Relaxed crystal structures

CaMg3Nb5 (I4mm), relaxed in r2SCAN:
{"group": "I4mm", "cell": {"a": 3.408, "c": 33.133}, "sites": [["Ca", "2a", 0, 0, 0], ["Mg", "2a", 0, 0, 0.1342], ["Mg", "2a", 0, 0, 0.4257], ["Mg", "2a", 0, 0, 0.576], ["Nb", "2a", 0, 0, 0.2307], ["Nb", "2a", 0, 0, 0.3294], ["Nb", "2a", 0, 0, 0.6889], ["Nb", "2a", 0, 0, 0.7802], ["Nb", "2a", 0, 0, 0.8713]]}

CaMg3Nb5 (P4mm), relaxed in r2SCAN:
{"group": "P4mm", "cell": {"a": 4.711, "c": 70.824}, "sites": [["Nb", "2c", 0.5, 0, 0], ["Nb", "1a", 0, 0, 0.0198], ["Nb", "1b", 0.5, 0.5, 0.0205], ["Nb", "2c", 0.5, 0, 0.0434], ["Nb", "1a", 0, 0, 0.0671], ["Nb", "1b", 0.5, 0.5, 0.0671], ["Nb", "2c", 0.5, 0, 0.0896], ["Nb", "1a", 0, 0, 0.1129], ["Nb", "1b", 0.5, 0.5, 0.1129], ["Nb", "2c", 0.5, 0, 0.1361], ["Nb", "1a", 0, 0, 0.159], ["Nb", "1b", 0.5, 0.5, 0.159], ["Nb", "2c", 0.5, 0, 0.1822], ["Nb", "1a", 0, 0, 0.2054], ["Nb", "1b", 0.5, 0.5, 0.2054], ["Nb", "2c", 0.5, 0, 0.2284], ["Nb", "1a", 0, 0, 0.2516], ["Nb", "1b", 0.5, 0.5, 0.2516], ["Nb", "2c", 0.5, 0, 0.2748], ["Nb", "1a", 0, 0, 0.2977], ["Nb", "1b", 0.5, 0.5, 0.2977], ["Nb", "2c", 0.5, 0, 0.321], ["Nb", "1a", 0, 0, 0.3443], ["Nb", "1b", 0.5, 0.5, 0.3442], ["Nb", "2c", 0.5, 0, 0.3668], ["Nb", "1a", 0, 0, 0.3907], ["Nb", "1b", 0.5, 0.5, 0.3906], ["Nb", "2c", 0.5, 0, 0.4136], ["Nb", "1a", 0, 0, 0.434], ["Nb", "1b", 0.5, 0.5, 0.4344], ["Mg", "2c", 0.5, 0, 0.4603], ["Ca", "1a", 0, 0, 0.4929], ["Mg", "1b", 0.5, 0.5, 0.4922], ["Mg", "2c", 0.5, 0, 0.5265], ["Ca", "1a", 0, 0, 0.5607], ["Mg", "1b", 0.5, 0.5, 0.5605], ["Mg", "2c", 0.5, 0, 0.5947], ["Ca", "1a", 0, 0, 0.6288], ["Mg", "1b", 0.5, 0.5, 0.6288], ["Mg", "2c", 0.5, 0, 0.6628], ["Ca", "1a", 0, 0, 0.6969], ["Mg", "1b", 0.5, 0.5, 0.6968], ["Mg", "2c", 0.5, 0, 0.731], ["Ca", "1a", 0, 0, 0.765], ["Mg", "1b", 0.5, 0.5, 0.7652], ["Mg", "2c", 0.5, 0, 0.7991], ["Ca", "1a", 0, 0, 0.8331], ["Mg", "1b", 0.5, 0.5, 0.8331], ["Mg", "2c", 0.5, 0, 0.8671], ["Ca", "1a", 0, 0, 0.901], ["Mg", "1b", 0.5, 0.5, 0.9011], ["Mg", "2c", 0.5, 0, 0.935], ["Ca", "1a", 0, 0, 0.9681], ["Mg", "1b", 0.5, 0.5, 0.9706]]}

CaMg3Nb5 (P4/nmm), relaxed in r2SCAN:
{"group": "P4/nmm", "origin": 2, "cell": {"a": 3.345, "c": 138.207}, "sites": [["Nb", "2c", 0.25, 0.25, 0.0059], ["Nb", "2c", 0.25, 0.25, 0.9823], ["Nb", "2c", 0.25, 0.25, 0.0294], ["Nb", "2c", 0.25, 0.25, 0.9588], ["Nb", "2c", 0.25, 0.25, 0.053], ["Nb", "2c", 0.25, 0.25, 0.9352], ["Nb", "2c", 0.25, 0.25, 0.0766], ["Nb", "2c", 0.25, 0.25, 0.9117], ["Nb", "2c", 0.25, 0.25, 0.1001], ["Nb", "2c", 0.25, 0.25, 0.8881], ["Nb", "2c", 0.25, 0.25, 0.1237], ["Nb", "2c", 0.25, 0.25, 0.8645], ["Nb", "2c", 0.25, 0.25, 0.1473], ["Nb", "2c", 0.25, 0.25, 0.841], ["Nb", "2c", 0.25, 0.25, 0.1708], ["Nb", "2c", 0.25, 0.25, 0.8173], ["Nb", "2c", 0.25, 0.25, 0.1942], ["Nb", "2c", 0.25, 0.25, 0.7937], ["Nb", "2c", 0.25, 0.25, 0.218], ["Nb", "2c", 0.25, 0.25, 0.7715], ["Mg", "2c", 0.25, 0.25, 0.2419], ["Mg", "2c", 0.25, 0.25, 0.7438], ["Ca", "2c", 0.25, 0.25, 0.2747], ["Mg", "2c", 0.25, 0.25, 0.7069], ["Mg", "2c", 0.25, 0.25, 0.308], ["Mg", "2c", 0.25, 0.25, 0.6772], ["Ca", "2c", 0.25, 0.25, 0.3412], ["Mg", "2c", 0.25, 0.25, 0.6404], ["Mg", "2c", 0.25, 0.25, 0.3744], ["Mg", "2c", 0.25, 0.25, 0.6108], ["Ca", "2c", 0.25, 0.25, 0.4076], ["Mg", "2c", 0.25, 0.25, 0.574], ["Mg", "2c", 0.25, 0.25, 0.4409], ["Mg", "2c", 0.25, 0.25, 0.5443], ["Ca", "2c", 0.25, 0.25, 0.4741], ["Mg", "2c", 0.25, 0.25, 0.5075]]}

CaMg3Nb5 (Cm), relaxed in r2SCAN:
{"group": "Cm", "cell": {"a": 9.872, "b": 6.587, "c": 48.196, "beta": 89.82}, "sites": [["Nb", "2a", 0, 0, 0], ["Nb", "2a", 0.4975, 0, 0.0001], ["Nb", "4b", 0.2489, 0.2596, 0.0019], ["Nb", "2a", 0.2482, 0, 0.0461], ["Nb", "2a", 0.748, 0, 0.0463], ["Nb", "4b", -0.0019, 0.2499, 0.0456], ["Nb", "2a", -0.0024, 0, 0.0924], ["Nb", "2a", 0.4975, 0, 0.0925], ["Nb", "4b", 0.2475, 0.249, 0.0925], ["Nb", "2a", 0.2468, 0, 0.139], ["Nb", "2a", 0.7467, 0, 0.1388], ["Nb", "4b", -0.0032, 0.2499, 0.1389], ["Nb", "2a", -0.004, 0, 0.185], ["Nb", "2a", 0.4962, 0, 0.1851], ["Nb", "4b", 0.2461, 0.25, 0.1851], ["Nb", "2a", 0.2454, 0, 0.2317], ["Nb", "2a", 0.7453, 0, 0.2317], ["Nb", "4b", -0.0047, 0.25, 0.2317], ["Nb", "2a", -0.0053, 0, 0.2778], ["Nb", "2a", 0.4946, 0, 0.2779], ["Nb", "4b", 0.2447, 0.2499, 0.2779], ["Nb", "2a", 0.2439, 0, 0.3243], ["Nb", "2a", 0.7439, 0, 0.3243], ["Nb", "4b", -0.0061, 0.25, 0.3242], ["Nb", "2a", -0.0068, 0, 0.3707], ["Nb", "2a", 0.493, 0, 0.3707], ["Nb", "4b", 0.2431, 0.2503, 0.371], ["Nb", "2a", 0.2425, 0, 0.4161], ["Nb", "2a", 0.7426, 0, 0.4164], ["Nb", "4b", -0.0074, 0.2501, 0.4153], ["Mg", "2a", -0.0152, 0, 0.4659], ["Mg", "2a", 0.4996, 0, 0.4659], ["Mg", "4b", 0.2419, 0.2381, 0.4696], ["Mg", "2a", 0.7448, 0, 0.5214], ["Mg", "4b", 0.4916, 0.2496, 0.5194], ["Ca", "2a", 0.2381, 0, 0.5551], ["Mg", "2a", 0.5676, 0, 0.5716], ["Ca", "2a", 0.9016, 0, 0.5846], ["Mg", "2a", 0.3937, 0, 0.6237], ["Mg", "4b", 0.1473, 0.2494, 0.6241], ["Ca", "2a", 0.8989, 0, 0.6637], ["Mg", "2a", 0.5672, 0, 0.6767], ["Ca", "2a", 0.2358, 0, 0.6896], ["Mg", "2a", 0.7408, 0, 0.7295], ["Mg", "4b", 0.4876, 0.2504, 0.7295], ["Ca", "2a", 0.2345, 0, 0.7691], ["Mg", "2a", 0.5666, 0, 0.7822], ["Ca", "2a", 0.8972, 0, 0.7959], ["Mg", "2a", 0.3927, 0, 0.8342], ["Mg", "4b", 0.1437, 0.251, 0.8352], ["Ca", "2a", 0.894, 0, 0.8763], ["Mg", "2a", 0.5665, 0, 0.8902], ["Ca", "2a", 0.2316, 0, 0.8942], ["Mg", "2a", 0.7467, 0, 0.9474], ["Mg", "2a", 0.2516, 0, 0.956], ["Mg", "4b", -0.002, 0.2464, 0.9451]]}

CaMg3Nb5 (Pmma), relaxed in r2SCAN:
{"group": "Pmma", "cell": {"a": 4.94, "b": 3.373, "c": 92.817}, "sites": [["Ca", "2e", 0.25, 0, 0.0258], ["Ca", "2e", 0.25, 0, 0.9227], ["Ca", "2e", 0.25, 0, 0.1289], ["Ca", "2e", 0.25, 0, 0.8193], ["Mg", "2f", 0.25, 0.5, 0.9914], ["Mg", "2f", 0.25, 0.5, 0.957], ["Mg", "2f", 0.25, 0.5, 0.0601], ["Mg", "2f", 0.25, 0.5, 0.0945], ["Mg", "2f", 0.25, 0.5, 0.8883], ["Mg", "2f", 0.25, 0.5, 0.8539], ["Mg", "2f", 0.25, 0.5, 0.163], ["Mg", "2f", 0.25, 0.5, 0.1963], ["Mg", "2f", 0.25, 0.5, 0.7838], ["Mg", "2e", 0.25, 0, 0.2233], ["Mg", "2e", 0.25, 0, 0.7527], ["Mg", "2f", 0.25, 0.5, 0.25], ["Nb", "2e", 0.25, 0, 0.2756], ["Nb", "2f", 0.25, 0.5, 0.725], ["Nb", "2f", 0.25, 0.5, 0.2984], ["Nb", "2e", 0.25, 0, 0.7018], ["Nb", "2e", 0.25, 0, 0.3222], ["Nb", "2f", 0.25, 0.5, 0.6779], ["Nb", "2f", 0.25, 0.5, 0.3459], ["Nb", "2e", 0.25, 0, 0.6541], ["Nb", "2e", 0.25, 0, 0.3696], ["Nb", "2f", 0.25, 0.5, 0.6304], ["Nb", "2f", 0.25, 0.5, 0.3933], ["Nb", "2e", 0.25, 0, 0.6067], ["Nb", "2e", 0.25, 0, 0.417], ["Nb", "2f", 0.25, 0.5, 0.583], ["Nb", "2f", 0.25, 0.5, 0.4407], ["Nb", "2e", 0.25, 0, 0.5593], ["Nb", "2e", 0.25, 0, 0.4644], ["Nb", "2f", 0.25, 0.5, 0.5356], ["Nb", "2f", 0.25, 0.5, 0.4881], ["Nb", "2e", 0.25, 0, 0.5119]]}

CaMg3Nb5 (C2/m), relaxed in r2SCAN:
{"group": "C2/m", "cell": {"a": 9.809, "b": 6.604, "c": 48.628, "beta": 92.98}, "sites": [["Ca", "4i", 0.3231, 0, 0], ["Mg", "4i", 0.0078, 0, 0.0313], ["Mg", "4i", 0.5158, 0, 0.0631], ["Mg", "8j", 0.2659, 0.25, 0.0633], ["Mg", "4i", 0.0238, 0, 0.0949], ["Ca", "4i", 0.3562, 0, 0.1266], ["Ca", "4i", 0.7072, 0, 0.1266], ["Ca", "4i", 0.0414, 0, 0.1651], ["Mg", "4i", 0.5471, 0, 0.1875], ["Mg", "8j", 0.2982, 0.25, 0.1917], ["Mg", "4i", 0.3164, 0, 0.2442], ["Mg", "4i", 0.8055, 0, 0.2442], ["Mg", "8j", 0.0599, 0.2392, 0.2399], ["Nb", "4i", 0.0719, 0, 0.2933], ["Nb", "4i", 0.5719, 0, 0.2929], ["Nb", "8j", 0.3222, 0.2501, 0.2942], ["Nb", "4i", 0.3337, 0, 0.3387], ["Nb", "4i", 0.8336, 0, 0.3387], ["Nb", "8j", 0.0835, 0.2504, 0.3383], ["Nb", "4i", 0.0955, 0, 0.3848], ["Nb", "4i", 0.5955, 0, 0.3848], ["Nb", "8j", 0.3455, 0.25, 0.3848], ["Nb", "4i", 0.3573, 0, 0.4309], ["Nb", "4i", 0.8573, 0, 0.4309], ["Nb", "8j", 0.1073, 0.25, 0.4309], ["Nb", "4i", 0.1191, 0, 0.4768], ["Nb", "4i", 0.6191, 0, 0.4769], ["Nb", "8j", 0.3691, 0.25, 0.4769]]}

CaMg3Nb5 (P3m1), relaxed in r2SCAN:
{"group": "P3m1", "cell": {"a": 4.8, "c": 9.238}, "sites": [["Ca", "1a", 0, 0, 0], ["Mg", "1b", "1/3", "2/3", 0.1357], ["Nb", "1c", "2/3", "1/3", 0.2571], ["Nb", "1a", 0, 0, 0.3481], ["Mg", "1b", "1/3", "2/3", 0.4415], ["Nb", "1c", "2/3", "1/3", 0.551], ["Nb", "1a", 0, 0, 0.6477], ["Nb", "1b", "1/3", "2/3", 0.7506], ["Mg", "1c", "2/3", "1/3", 0.863]]}

CaMg3Nb5 (P21/m), relaxed in r2SCAN:
{"group": "P2_1/m", "cell": {"a": 3.356, "b": 3.357, "c": 68.478, "beta": 91.05}, "sites": [["Ca", "2e", 0.18, 0.25, 0.3155], ["Ca", "2e", 0.23, 0.25, 0.4483], ["Mg", "2e", 0.1557, 0.25, 0.2495], ["Mg", "2e", 0.2048, 0.25, 0.3819], ["Mg", "2e", 0.2558, 0.25, 0.5149], ["Mg", "2e", 0.2841, 0.25, 0.5887], ["Mg", "2e", 0.3062, 0.25, 0.6475], ["Mg", "2e", 0.3337, 0.25, 0.7218], ["Nb", "2e", 0.1388, 0.25, 0.2015], ["Nb", "2e", 0.1341, 0.25, 0.1535], ["Nb", "2e", 0.1584, 0.25, 0.1065], ["Nb", "2e", 0.1977, 0.25, 0.0592], ["Nb", "2e", 0.2391, 0.25, 0.0118], ["Nb", "2e", 0.282, 0.25, 0.9645], ["Nb", "2e", 0.3216, 0.25, 0.9172], ["Nb", "2e", 0.3573, 0.25, 0.8696], ["Nb", "2e", 0.3668, 0.25, 0.8221], ["Nb", "2e", 0.3545, 0.25, 0.7775]]}
